Relaxed point defects in Sn2CPO6 (P21/c)

Each is one defect in a periodic cell, named by the atoms that it adds and removes. Nearby atoms may have rearranged, and its site needn't be the most stable one. Unless it was free, the lattice is the bulk crystal's, which may come from another functional.

P in place of one O atom (C16O95P17Sn32, charge +3), loosely relaxed in r2SCAN:
160
Lattice="9.5046 -5.8989 -0.1027 9.5046 5.8989 -0.1027 2.6075 0 22.0721" pbc="T T T"
O 16.644 -1.256 0.19
C 11.529 -2.492 0.344
O 7.123 -1.265 0.289
O 11.913 -1.295 0.27
C 11.508 3.386 0.331
C 6.749 -2.464 0.368
O 2.363 -1.309 0.359
C 6.791 3.437 0.377
O 10.641 -2.919 1.129
O 10.641 2.941 1.13
O 5.862 -2.898 1.152
O 5.921 2.991 1.174
Sn 10.393 -5.185 1.423
Sn 5.67 0.724 1.415
Sn 10.409 0.68 1.431
Sn 15.137 0.736 1.359
O 16.977 0.968 2.316
O 7.482 0.907 2.433
O 12.234 0.903 2.424
O 2.73 0.943 2.485
O 14.293 1.858 3.405
O 9.537 -4.066 3.467
O 4.796 1.846 3.512
O 9.544 1.806 3.453
P 8.018 -4.334 3.72
P 8.032 1.521 3.723
P 12.787 1.565 3.689
Sn 15.05 -2.032 3.827
P 3.291 1.543 3.777
Sn 10.25 3.852 3.829
Sn 5.528 -2 3.905
Sn 10.276 -2.043 3.903
O 12.145 2.917 4.01
O 7.409 -2.971 4.071
O 12.153 -3.02 4.065
O 7.412 2.879 4.074
O 17.333 0.548 4.749
O 3.14 0.505 4.905
O 7.864 0.508 4.865
O 12.639 0.575 4.857
O 14.804 -2.348 5.938
O 9.986 3.491 5.911
O 5.23 -2.368 5.986
O 10.023 -2.404 5.997
O 15.204 0.046 6.746
O 0.958 -0.033 6.799
O 5.716 -0.008 6.829
O 10.462 -0.017 6.76
Sn 17.122 0.984 6.791
Sn 2.818 0.95 6.909
Sn 7.619 0.956 6.9
Sn 12.324 0.962 6.866
P 9.823 4.512 7.03
P 5.12 -1.38 7.136
P 9.864 -1.385 7.12
P 14.642 -1.337 7.061
O 17.827 -1.083 7.231
O 8.354 -1.103 7.432
O 13.105 -1.087 7.369
O 3.599 -1.095 7.478
O 10.386 3.898 8.329
O 5.688 -2.021 8.411
O 10.46 -1.96 8.418
O 15.177 -1.929 8.378
Sn 12.39 -2.278 9.155
Sn 12.259 3.682 9.167
Sn 7.507 -2.147 9.407
Sn 7.548 3.715 9.387
O 16.866 0.1 9.617
O 7.264 0.09 9.728
O 2.316 0.042 9.763
O 12.055 -0.156 9.946
C 15.977 0.531 10.395
O 15.571 1.728 10.432
C 11.027 -5.438 10.515
C 6.356 0.541 10.477
O 10.699 -4.199 10.624
O 6.049 1.757 10.583
C 11.125 0.278 10.669
O 10.713 1.467 10.661
O 5.838 -1.667 11.193
O 15.691 -1.646 11.31
C 5.543 -0.449 11.33
C 15.338 -0.443 11.395
O 10.664 4.204 11.456
C 10.374 5.409 11.533
O 10.826 -1.888 11.665
C 10.408 -0.686 11.669
Sn 14.052 2.334 12.038
O 4.65 0.021 12.081
O 14.51 0.046 12.213
Sn 14.253 -3.572 12.326
O 19.086 0.065 12.273
Sn 9.395 2.225 12.349
O 9.488 -0.232 12.385
Sn 9.95 -3.674 12.515
O 15.73 2.547 13.309
O 11.68 -4.169 13.373
O 6.538 1.825 13.41
O 11.191 1.865 13.403
O 8.59 1.202 14.618
P 16.275 2.07 14.641
O 13.164 1.057 14.672
P 11.653 1.296 14.749
P 12.106 -4.634 14.812
P 8.918 -3.27 14.804
O 4.101 0.996 14.766
P 7.014 1.318 14.763
O 16.153 0.575 14.875
Sn 14.325 -0.752 14.978
O 6.665 -0.188 15.014
O 10.988 -0.088 15.036
Sn 4.639 -1.122 15.072
Sn 9.042 -0.711 15.115
Sn 9.939 4.319 15.172
O 1.894 -0.051 15.282
O 11.801 -3.52 15.802
O 11.308 2.347 15.85
O 15.81 2.889 15.845
O 6.671 2.261 15.887
O 18.757 -0.877 16.874
O 13.916 -0.475 17.026
O 4.428 -0.703 17.114
O 8.881 -0.474 17.081
O 9.48 -2.839 17.705
O 14.18 -2.891 17.807
Sn 11.433 -3.781 17.921
Sn 6.517 1.993 18.044
Sn 16.003 2.045 17.96
P 18.353 -1.716 18.107
P 13.605 -1.502 18.127
Sn 11.407 1.992 18.111
O 9.447 2.771 18.076
O 14.103 2.877 18.059
O 16.82 -1.902 18.192
P 8.79 -1.561 18.197
P 13.544 4.308 18.196
O 12.071 -1.736 18.27
O 12.007 4.083 18.276
O 7.305 -1.891 18.462
O 18.794 -0.979 19.372
O 9.373 -0.961 19.462
O 14.093 -0.942 19.466
O 4.5 -0.913 19.59
Sn 15.871 -0.728 20.536
Sn 11.069 5.247 20.534
Sn 6.31 -0.698 20.635
Sn 11.149 -0.724 20.558
O 15.634 2.855 20.621
O 10.936 -3.019 20.718
O 15.687 -3.041 20.672
O 10.964 2.901 20.712
C 14.791 2.391 21.44
C 10.04 -3.465 21.49
C 14.812 -3.493 21.462
O 19.159 1.241 21.458
C 10.088 2.441 21.497
O 9.728 1.24 21.585
O 14.453 1.187 21.551
O 4.939 1.207 21.655

P in place of one O atom (C16O95P17Sn32, charge -1), loosely relaxed in r2SCAN:
160
Lattice="9.5046 -5.8989 -0.1027 9.5046 5.8989 -0.1027 2.6075 0 22.0721" pbc="T T T"
O 12.01 -1.051 0.113
C 11.482 -2.254 0.215
O 6.916 -1.327 0.186
O 16.708 -1.297 0.241
C 6.608 -2.536 0.328
C 11.775 3.556 0.342
O 2.626 -1.134 0.357
C 6.823 3.408 0.426
P 10.024 -2.546 1.04
Sn 10.631 0.682 1.115
O 10.938 3.084 1.148
O 5.799 -2.993 1.182
O 5.932 2.982 1.213
Sn 10.395 -5.173 1.281
Sn 15.21 0.622 1.405
Sn 5.644 0.735 1.486
O 12.292 0.827 2.395
O 17.046 0.964 2.356
O 7.483 0.877 2.461
O 2.688 1.032 2.49
O 4.777 1.837 3.54
O 9.539 1.808 3.513
O 14.311 1.778 3.468
O 9.55 -4.105 3.67
P 8.042 1.503 3.745
P 12.793 1.477 3.689
P 8.03 -4.365 3.801
P 3.256 1.557 3.8
Sn 15.033 -2.051 3.887
Sn 10.266 3.815 3.884
Sn 5.5 -2.076 3.963
Sn 10.27 -2.053 4.028
O 12.153 2.832 4.005
O 7.388 -3.005 4.123
O 12.175 -2.995 4.146
O 7.384 2.853 4.082
O 12.608 0.478 4.838
O 17.25 0.497 4.798
O 3.102 0.497 4.902
O 7.848 0.496 4.89
O 14.812 -2.405 5.972
O 10.049 3.466 6.006
O 10.062 -2.472 6.137
O 5.277 -2.395 6.052
O 5.723 -0.018 6.847
O 10.473 -0.045 6.804
O 15.213 -0.026 6.796
O 0.949 -0.037 6.874
Sn 2.832 0.935 6.948
Sn 7.621 0.923 6.933
Sn 12.368 0.907 6.887
Sn 17.117 0.909 6.857
P 14.605 -1.399 7.104
P 9.854 4.491 7.116
P 5.098 -1.378 7.178
P 9.859 -1.395 7.199
O 17.841 -1.132 7.279
O 3.584 -1.092 7.435
O 8.338 -1.108 7.422
O 13.087 -1.129 7.353
O 15.15 -2.002 8.408
O 10.407 3.924 8.434
O 5.642 -1.976 8.484
O 10.39 -1.909 8.547
Sn 12.243 3.702 9.4
Sn 7.48 -2.225 9.454
Sn 12.247 -2.223 9.453
Sn 7.496 3.654 9.454
O 16.805 0.035 9.636
O 12.097 0.064 9.732
O 7.289 0.048 9.75
O 2.522 0.081 9.786
C 15.91 0.476 10.41
C 11.134 -5.383 10.463
O 10.758 -4.188 10.546
C 6.393 0.486 10.524
C 11.186 0.503 10.488
O 10.794 1.694 10.545
O 15.529 1.669 10.483
O 6.017 1.681 10.6
O 15.607 -1.721 11.285
O 10.829 4.213 11.323
O 6.083 -1.714 11.386
O 10.887 -1.689 11.387
C 10.497 -0.497 11.434
C 15.227 -0.527 11.356
C 10.45 5.407 11.404
C 5.706 -0.52 11.465
O 14.33 -0.086 12.128
O 19.06 -0.055 12.079
O 4.812 -0.078 12.241
O 9.584 -0.055 12.186
Sn 14.126 -3.692 12.404
Sn 14.134 2.194 12.396
Sn 9.374 -3.673 12.477
Sn 9.384 2.224 12.452
O 11.217 -3.943 13.425
O 15.968 1.939 13.37
O 11.217 2.003 13.437
O 6.451 1.969 13.479
O 8.516 1.091 14.503
O 13.28 1.087 14.457
O 18.024 1.098 14.461
O 3.77 1.093 14.593
P 11.76 -4.521 14.74
P 11.767 1.371 14.723
P 16.503 1.379 14.698
P 7.004 1.368 14.778
Sn 9.251 -0.936 14.933
Sn 14 -0.948 14.923
Sn 18.756 -0.936 14.881
O 11.149 -0.002 15.01
O 20.647 0.015 14.975
Sn 4.489 -0.942 15.06
O 6.389 0.003 15.111
O 15.889 0.019 15.055
O 16.302 2.421 15.795
O 11.567 -3.494 15.854
O 6.825 2.379 15.907
O 11.591 2.355 15.876
O 18.585 -0.564 16.948
O 9.056 -0.455 16.965
O 13.677 -0.538 16.962
O 4.253 -0.521 17.117
O 14.217 -2.88 17.758
O 9.462 -2.825 17.776
O 9.495 2.943 17.815
O 14.243 3.026 17.828
Sn 11.306 -3.864 17.948
Sn 16.16 2.124 17.91
Sn 6.579 2.042 17.991
Sn 11.386 2 17.965
P 18.37 -1.601 18.058
P 8.834 -1.459 18.104
P 13.569 -1.537 18.12
P 13.592 4.373 18.161
O 16.851 -1.872 18.253
O 7.32 -1.734 18.308
O 12.075 -1.867 18.418
O 12.086 4.05 18.408
O 18.892 -1.028 19.381
O 14.145 -0.896 19.378
O 9.365 -0.828 19.391
O 4.606 -0.896 19.561
Sn 15.965 -0.686 20.422
O 10.642 -3.066 20.548
Sn 6.421 -0.492 20.547
Sn 11.187 5.13 20.51
Sn 11.109 -0.825 20.556
O 15.899 3.064 20.624
O 15.751 -2.922 20.716
O 10.995 2.846 20.771
C 9.878 -3.533 21.437
O 14.665 1.392 21.45
C 15.037 2.595 21.412
C 14.82 -3.306 21.502
O 19.12 1.151 21.505
O 9.728 1.209 21.639
C 10.106 2.401 21.553
O 4.983 1.369 21.698

P in place of one O atom (C16O95P17Sn32, charge +2, atomic moments summing to 0.6 μB), loosely relaxed in r2SCAN:
160
Lattice="9.5046 -5.8989 -0.1027 9.5046 5.8989 -0.1027 2.6075 0 22.0721" pbc="T T T"
O 16.633 -1.246 0.188
C 11.538 -2.471 0.35
O 7.143 -1.257 0.316
O 11.925 -1.275 0.275
C 11.498 3.407 0.338
C 6.757 -2.453 0.38
O 2.356 -1.289 0.371
C 6.788 3.446 0.384
O 10.645 -2.896 1.13
O 10.625 2.959 1.129
O 5.865 -2.889 1.157
O 5.918 2.997 1.179
Sn 10.399 -5.169 1.434
Sn 5.675 0.729 1.445
Sn 10.416 0.694 1.427
Sn 15.15 0.736 1.355
O 16.996 0.972 2.307
O 7.496 0.921 2.442
O 12.25 0.937 2.394
O 2.74 0.963 2.492
O 14.31 1.856 3.398
O 9.554 -4.064 3.466
O 4.809 1.847 3.522
O 9.561 1.816 3.461
P 8.033 -4.33 3.715
P 8.048 1.534 3.733
P 12.803 1.561 3.679
Sn 15.062 -2.026 3.843
P 3.301 1.548 3.792
Sn 5.543 -2.003 3.911
Sn 10.292 -2.036 3.929
Sn 10.274 3.859 3.873
O 7.429 -2.959 4.044
O 12.168 2.911 4.025
O 12.173 -3.01 4.079
O 7.432 2.898 4.068
O 17.339 0.56 4.746
O 12.648 0.546 4.82
O 3.145 0.505 4.908
O 7.875 0.527 4.874
O 14.846 -2.374 5.939
O 9.996 3.474 5.939
O 5.302 -2.407 5.977
O 10.019 -2.419 6.007
O 15.224 0.02 6.74
O 0.984 -0.058 6.826
O 5.728 -0.034 6.811
O 10.488 -0.038 6.758
Sn 17.136 0.966 6.808
Sn 2.865 0.887 6.947
Sn 7.617 0.949 6.923
Sn 12.362 0.924 6.853
P 5.139 -1.413 7.121
P 9.875 -1.395 7.132
P 14.651 -1.36 7.059
P 9.834 4.495 7.065
O 17.839 -1.088 7.246
O 13.117 -1.117 7.329
O 3.614 -1.159 7.412
O 8.368 -1.096 7.438
O 5.699 -2.034 8.406
O 10.465 -1.977 8.426
O 15.173 -1.945 8.382
O 10.39 3.88 8.361
Sn 12.389 -2.301 9.212
Sn 12.272 3.57 9.184
Sn 7.506 -2.135 9.433
Sn 7.499 3.717 9.469
O 16.821 0.115 9.602
O 7.232 0.111 9.736
O 2.56 -0.113 9.758
O 12.115 -0.116 9.837
C 15.952 0.56 10.394
O 15.558 1.759 10.438
C 11.228 -5.561 10.472
C 6.32 0.563 10.486
O 10.932 -4.334 10.563
C 11.182 0.287 10.576
O 10.752 1.472 10.584
O 5.997 1.769 10.599
O 5.829 -1.655 11.191
O 15.655 -1.614 11.31
C 5.527 -0.441 11.341
O 10.793 4.057 11.329
C 15.318 -0.409 11.401
C 10.499 5.272 11.432
O 10.911 -1.897 11.508
C 10.503 -0.704 11.557
O 19.167 -0.116 12.131
O 4.637 0.001 12.113
Sn 14.053 2.366 12.057
O 14.508 0.088 12.235
Sn 9.695 -3.715 12.298
O 9.601 -0.257 12.315
Sn 9.421 2.141 12.28
Sn 14.142 -3.641 12.456
O 11.452 -4.104 13.357
O 6.488 1.809 13.443
O 11.178 1.878 13.413
O 15.691 2.617 13.352
O 8.531 1.046 14.585
P 11.946 -4.565 14.749
O 3.953 1.067 14.665
O 13.162 1.103 14.694
P 16.223 2.15 14.7
P 6.975 1.272 14.78
P 11.648 1.32 14.758
P 8.866 -3.344 14.868
O 16.097 0.643 14.921
Sn 14.326 -0.701 14.976
Sn 4.538 -1.088 15.073
Sn 9.125 -0.81 15.138
O 6.511 -0.172 15.089
O 11.021 -0.074 15.061
O 20.798 0.002 15.074
Sn 9.864 4.353 15.118
O 11.705 -3.475 15.793
O 6.742 2.263 15.903
O 11.271 2.37 15.852
O 15.641 2.943 15.878
O 18.733 -0.899 16.869
O 13.91 -0.44 17.041
O 4.356 -0.672 17.128
O 8.939 -0.482 17.108
O 14.178 -2.871 17.769
O 9.493 -2.839 17.848
Sn 11.44 -3.775 17.91
Sn 15.982 2.103 17.934
Sn 6.505 1.991 18.028
P 18.34 -1.722 18.111
P 13.607 -1.487 18.122
Sn 11.394 2 18.093
O 9.429 2.762 18.098
O 14.076 2.917 18.111
O 16.808 -1.905 18.213
P 8.803 -1.535 18.249
P 13.509 4.345 18.222
O 12.075 -1.725 18.278
O 11.973 4.106 18.323
O 7.303 -1.841 18.475
O 18.79 -0.972 19.367
O 14.105 -0.955 19.471
O 9.353 -0.892 19.514
O 4.48 -0.862 19.605
Sn 15.886 -0.725 20.521
Sn 11.073 5.25 20.516
Sn 6.306 -0.677 20.635
Sn 11.155 -0.706 20.578
O 15.635 2.882 20.638
O 10.935 -3.002 20.721
O 15.707 -3.029 20.69
O 10.973 2.91 20.729
C 14.786 2.415 21.447
C 14.823 -3.474 21.473
C 10.04 -3.45 21.492
O 19.154 1.257 21.455
C 10.098 2.449 21.515
O 9.749 1.246 21.611
O 14.448 1.21 21.55
O 4.941 1.229 21.661

O in place of one Sn atom (C16O97P16Sn31, charge +2), loosely relaxed in r2SCAN:
160
Lattice="9.5046 -5.8989 -0.1027 9.5046 5.8989 -0.1027 2.6075 0 22.0721" pbc="T T T"
O 11.783 -1.282 0.224
O 16.473 -1.286 0.159
C 11.422 -2.482 0.297
O 7.168 -1.328 0.315
C 6.771 -2.517 0.372
O 2.387 -1.216 0.399
C 6.656 3.397 0.353
C 11.525 3.48 0.367
O 10.483 -2.929 1.015
O 5.75 2.93 1.093
O 10.625 3.029 1.123
O 5.876 -2.949 1.154
Sn 10.478 -5.101 1.438
Sn 15.061 0.71 1.357
Sn 10.41 0.751 1.444
Sn 5.7 0.669 1.464
O 16.88 0.728 2.282
O 7.538 1.016 2.349
O 12.244 0.968 2.415
O 2.768 1.15 2.417
O 9.568 -4.485 3.198
O 14.336 1.916 3.285
O 4.947 1.639 3.432
O 9.527 1.957 3.431
P 8.086 -4.587 3.616
P 12.849 1.607 3.669
P 7.998 1.687 3.654
Sn 14.831 -2.073 3.842
P 3.402 1.595 3.751
Sn 5.804 -2.066 3.913
O 7.357 3.053 3.896
Sn 10.328 3.917 3.89
O 7.566 -3.196 3.998
O 12.2 2.945 4.025
O 12.644 -2.843 4.065
O 17.445 0.347 4.699
O 10.379 -2.284 4.825
O 3.062 0.558 4.826
O 12.83 0.613 4.819
O 7.785 0.708 4.808
O 14.921 -2.392 5.917
O 10.015 3.516 5.92
O 5.397 -2.429 5.962
O 10.155 -2.549 6.092
O 10.681 -0.024 6.646
Sn 17.204 0.9 6.731
O 5.752 -0.036 6.754
O 15.29 -0.016 6.756
O 1.014 -0.041 6.857
Sn 2.915 0.875 6.923
Sn 12.605 0.938 6.875
Sn 7.558 1.015 6.862
P 5.146 -1.41 7.085
P 14.694 -1.401 7.068
P 9.887 4.5 7.09
P 9.941 -1.215 7.155
O 8.439 -0.993 7.183
O 3.623 -1.147 7.288
O 13.178 -1.13 7.302
O 17.893 -1.097 7.294
O 5.657 -2.001 8.405
O 15.231 -2.024 8.358
O 10.42 -1.877 8.426
O 10.452 3.848 8.353
Sn 12.222 3.675 9.441
Sn 12.249 -2.212 9.47
Sn 7.517 3.728 9.518
Sn 7.358 -2.275 9.57
O 16.769 0.114 9.62
O 2.505 0.072 9.733
O 7.246 0.054 9.7
O 12.083 0.064 9.702
C 11.145 -5.376 10.432
C 15.885 0.553 10.404
O 10.786 -4.175 10.531
C 6.4 0.526 10.509
C 11.197 0.513 10.485
O 15.51 1.751 10.493
O 6.075 1.733 10.629
O 10.837 1.711 10.576
O 6.029 -1.681 11.343
O 10.855 -1.695 11.316
O 15.578 -1.65 11.264
O 10.825 4.219 11.295
C 5.698 -0.469 11.45
C 10.498 -0.493 11.417
C 15.207 -0.453 11.355
C 10.468 5.42 11.388
O 14.325 -0.022 12.149
O 19.103 -0.036 12.087
O 9.617 -0.058 12.208
O 4.841 -0.029 12.259
Sn 14.14 -3.657 12.437
Sn 9.369 -3.675 12.472
Sn 9.374 2.212 12.501
Sn 14.071 2.227 12.495
O 15.916 2.026 13.448
O 11.183 -3.877 13.471
O 11.18 2.019 13.521
O 6.435 2.023 13.559
O 13.242 1.113 14.527
O 17.987 1.123 14.455
O 3.731 1.123 14.613
O 8.488 1.097 14.566
P 16.478 1.412 14.736
P 11.721 -4.496 14.767
P 6.982 1.396 14.846
P 11.732 1.407 14.814
Sn 13.982 -0.927 14.94
Sn 18.709 -0.914 14.883
Sn 9.231 -0.922 15.027
O 20.6 0.041 14.989
Sn 4.446 -0.903 15.077
O 15.858 0.05 15.076
O 6.341 0.048 15.188
O 11.109 0.051 15.163
O 11.534 -3.492 15.912
O 11.579 2.422 15.95
O 16.309 2.417 15.881
O 6.827 2.408 15.988
O 13.724 -0.584 17.013
O 18.468 -0.544 16.962
O 4.173 -0.512 17.149
O 8.948 -0.542 17.097
O 14.19 -2.949 17.841
O 9.385 -2.922 17.886
Sn 16.029 2.039 17.936
O 9.432 2.993 17.894
O 14.147 3.024 17.851
Sn 11.273 -3.901 17.967
Sn 6.585 2.03 18.039
Sn 11.326 2.057 18.013
P 13.547 -1.59 18.148
P 18.309 -1.544 18.104
P 8.788 -1.551 18.231
P 13.528 4.388 18.192
O 12.037 -1.888 18.416
O 16.801 -1.841 18.396
O 7.271 -1.82 18.532
O 12.028 4.101 18.518
O 14.077 -0.963 19.447
O 18.849 -0.907 19.395
O 9.35 -0.955 19.527
O 4.602 -0.896 19.576
Sn 11.181 -0.783 20.506
Sn 6.413 -0.716 20.533
Sn 15.864 -0.734 20.476
Sn 11.06 5.177 20.611
O 10.939 -3.083 20.715
O 15.7 -3.014 20.723
O 15.731 2.925 20.721
O 10.952 2.912 20.793
C 10.043 -3.519 21.486
C 14.8 -3.473 21.475
O 19.16 1.184 21.461
C 10.05 2.421 21.535
C 14.837 2.48 21.497
O 9.736 1.211 21.607
O 14.463 1.286 21.577
O 4.969 1.214 21.669

O in place of one Sn atom (C16O97P16Sn31, charge -2), loosely relaxed in r2SCAN:
160
Lattice="9.5046 -5.8989 -0.1027 9.5046 5.8989 -0.1027 2.6075 0 22.0721" pbc="T T T"
O 16.541 -1.286 0.23
O 6.915 -1.243 0.235
C 6.677 -2.462 0.363
O 11.914 -1.094 0.389
C 6.614 3.424 0.395
C 11.635 3.469 0.4
C 11.517 -2.297 0.451
O 2.48 -1.243 0.472
O 9.253 -0.006 0.496
O 5.822 -2.945 1.165
O 10.625 -2.72 1.218
O 10.745 2.95 1.164
O 5.715 3.009 1.171
Sn 15.204 0.7 1.282
Sn 10.704 0.787 1.363
Sn 10.354 -4.939 1.581
Sn 5.472 0.713 1.605
O 12.363 0.813 2.441
O 16.949 0.901 2.352
O 7.366 0.989 2.382
O 2.761 1.259 2.527
O 9.704 1.387 3.16
O 14.29 1.925 3.421
O 9.564 -4.258 3.464
P 8.193 1.327 3.606
O 4.931 1.721 3.627
P 12.866 -4.009 3.686
P 12.821 1.561 3.739
P 8.082 -4.456 3.754
O 12.721 -2.496 3.808
Sn 14.874 -1.97 3.891
Sn 10.032 3.803 3.911
Sn 5.685 -2.044 3.988
O 12.02 2.819 4.003
O 7.443 -3.136 4.202
O 7.941 2.741 4.157
O 8.002 0.264 4.695
O 17.378 0.386 4.764
O 12.755 0.548 4.878
O 2.852 1.116 5.002
O 5.205 -2.493 6.003
O 14.781 -2.396 5.965
O 10.153 3.628 6.029
O 10.367 -2.797 6.374
O 10.341 -5.732 6.743
O 5.856 -0.177 6.717
O 10.549 -0.245 6.652
O 15.24 -0.028 6.775
Sn 7.772 0.701 6.763
Sn 17.132 0.943 6.771
Sn 11.904 -4.291 6.862
Sn 12.331 0.859 6.92
P 5.138 -1.46 7.14
P 14.641 -1.396 7.111
P 9.899 4.649 7.131
P 10.014 -1.575 7.204
O 8.467 -1.346 7.303
O 17.867 -1.105 7.31
O 13.138 -1.116 7.42
O 3.679 -1.142 7.519
O 5.765 -2.098 8.403
O 15.237 -2.016 8.383
O 10.518 4.163 8.444
O 10.48 -1.794 8.667
Sn 12.438 3.822 9.239
Sn 7.576 -2.314 9.381
Sn 7.601 3.678 9.384
Sn 12.307 -2.18 9.618
O 7.343 -0.048 9.694
O 16.856 0.006 9.652
O 12.139 0.107 9.862
O 2.692 0.103 9.975
C 15.943 0.422 10.419
C 6.496 0.4 10.517
O 15.534 1.607 10.473
C 11.242 -5.392 10.586
O 10.839 -4.196 10.633
C 11.176 0.524 10.564
O 6.16 1.604 10.637
O 10.738 1.699 10.573
O 15.679 -1.774 11.304
O 6.133 -1.803 11.357
C 15.275 -0.589 11.369
O 10.904 -1.671 11.474
C 5.813 -0.597 11.474
C 10.477 -0.486 11.495
O 10.87 4.208 11.459
C 10.493 5.396 11.489
O 14.365 -0.151 12.129
O 19.047 -0.043 12.093
O 9.532 -0.058 12.208
O 4.974 -0.134 12.299
Sn 14.151 2.153 12.329
Sn 14.236 -3.766 12.386
Sn 9.434 2.282 12.409
Sn 9.405 -3.682 12.485
O 15.973 1.895 13.332
O 11.226 1.917 13.421
O 11.223 -3.963 13.469
O 6.497 1.971 13.572
O 13.268 1.062 14.513
O 18.003 1.064 14.477
O 3.76 1.036 14.639
O 8.527 1.076 14.668
P 16.475 1.312 14.66
P 11.755 1.36 14.749
P 11.748 -4.586 14.77
Sn 13.954 -0.981 14.932
Sn 18.72 -0.974 14.883
O 20.626 -0.063 14.949
P 7.017 1.357 14.881
O 15.873 -0.064 14.971
Sn 4.494 -0.979 15.077
Sn 9.237 -0.939 15.066
O 11.136 0.006 15.126
O 6.373 0.001 15.202
O 16.206 2.327 15.773
O 11.551 2.406 15.846
O 11.525 -3.603 15.913
O 6.799 2.376 16.004
O 18.488 -0.551 16.948
O 13.824 -0.577 16.994
O 4.22 -0.576 17.142
O 8.988 -0.557 17.125
O 14.209 -2.944 17.832
O 14.084 2.926 17.8
O 9.336 -2.952 17.865
Sn 11.3 2.005 17.943
Sn 15.99 1.99 17.852
O 9.395 2.98 17.865
Sn 11.255 -3.861 18.016
P 13.53 -1.591 18.114
P 18.3 -1.548 18.094
Sn 6.572 2.036 18.074
O 12.024 -1.885 18.204
P 8.681 -1.6 18.217
P 13.501 4.305 18.162
O 7.136 -1.881 18.269
O 16.779 -1.819 18.344
O 11.985 4.051 18.403
O 14.011 -0.975 19.441
O 18.83 -0.933 19.392
O 9.031 -1.077 19.591
O 4.558 -1.034 19.576
Sn 15.882 -0.67 20.354
Sn 6.435 -0.662 20.464
Sn 11.119 5.147 20.581
Sn 11.022 -0.471 20.694
O 15.774 2.906 20.7
O 11.002 -2.978 20.85
O 15.708 -2.84 20.76
O 10.827 2.859 20.771
C 14.814 -3.294 21.546
O 19.227 1.242 21.525
O 9.424 1.265 21.488
C 9.877 2.431 21.492
C 14.911 2.489 21.503
C 10.082 -3.44 21.555
O 14.518 1.287 21.599
O 4.951 1.416 21.694
